Relaxed structures: Pm-3m SrTiO3(110) on F-43m AlP(110)

1 cell of SrTiO3(110) on 1 of AlP(110), with [001] along [1-10]; the film is strained by −1.0% and −1.0% in the plane and +0.7% along its normal. The learned potential PET-MAD placed the film on the substrate, for up to three pairs of terminations. DFT then relaxed up to 6 Å on each side of the interface, with the rest of the substrate held and the rest of the film rigid, and the same atoms of each slab alone.

The strained slab of Pm-3m SrTiO3(110) alone (21 O, 7 Sr and 7 Ti atoms), relaxed in r2SCAN+rVV10:
35
Lattice="3.8633 0 0 0 5.4636 0 0 0 32" pbc="T T F"
O 0.016 1.326 6.615
O 1.947 4.96 7.501
Ti 0.015 5.382 7.641
Sr 1.947 2.461 7.683
O 0.016 3.597 8.925
O 0.015 0.853 9.202
O 1.947 2.376 10.427
Ti 0.014 2.461 10.42
Sr 1.946 5.154 10.474
O 0.015 3.804 11.774
O 0.015 1.071 11.873
Sr 1.947 2.426 13.211
Ti 0.015 5.158 13.211
O 1.947 5.158 13.211
O 0.015 1.06 14.6
O 0.015 3.792 14.6
Ti 0.015 2.426 15.99
O 1.947 2.426 15.99
Sr 1.947 5.158 15.99
O 0.015 1.06 17.38
O 0.015 3.792 17.38
Sr 1.947 2.426 18.769
Ti 0.015 5.158 18.769
O 1.947 5.158 18.769
O 0.015 1.06 20.159
O 0.015 3.792 20.159
O 1.947 2.411 21.55
Sr 1.948 5.185 21.514
Ti 0.016 2.489 21.559
O 0.017 0.904 22.812
O 0.015 3.65 23.034
Sr 1.947 2.51 24.29
Ti 0.016 5.434 24.366
O 1.948 4.998 24.513
O 0.016 1.38 25.392
